Relaxed point defects in SiWTc2 (Fm-3m)

Each is one defect in a periodic cell, named by the atoms that it adds and removes. Nearby atoms may have rearranged, and its site needn't be the most stable one. Unless it was free, the lattice is the bulk crystal's, which may come from another functional.

One interstitial H atom (HSi8Tc16W8), relaxed in r2SCAN with the lattice free:
33
Lattice="-6.0873 0 6.0694 0.0111 6.0722 6.0805 -0.0111 6.0722 -6.0805" pbc="T T T"
W -0.005 6.084 -3.052
Tc -1.546 4.55 -1.537
Tc -1.546 7.618 -1.537
H -1.462 6.084 -0.672
Si -3.051 3.046 -0.008
W -0.01 3.056 -0.005
W -3.195 6.084 0.034
W -0.01 9.113 -0.005
Tc -1.52 1.532 1.511
Tc -4.59 4.556 1.523
Tc -1.53 4.576 1.501
Tc -4.59 7.612 1.523
Tc -1.53 7.593 1.501
Tc -1.52 10.636 1.511
W -3.03 3.06 3.035
Si -0.004 3.056 3.04
Si -3.042 6.084 3.037
W -0.002 6.084 3.037
W -3.03 9.108 3.035
Si -0.004 9.112 3.04
Tc -4.578 1.538 4.547
Tc -4.578 10.631 4.547
Tc -4.568 4.569 4.555
Tc -1.517 4.567 4.554
Tc -4.568 7.599 4.555
Tc -1.517 7.601 4.554
Si -3.04 3.05 6.072
W -3.021 6.084 6.079
Si -0.011 6.084 6.073
Si -5.889 6.084 6.161
Tc -4.543 4.55 7.608
Tc -4.543 7.619 7.608
Si -3.045 6.084 9.095
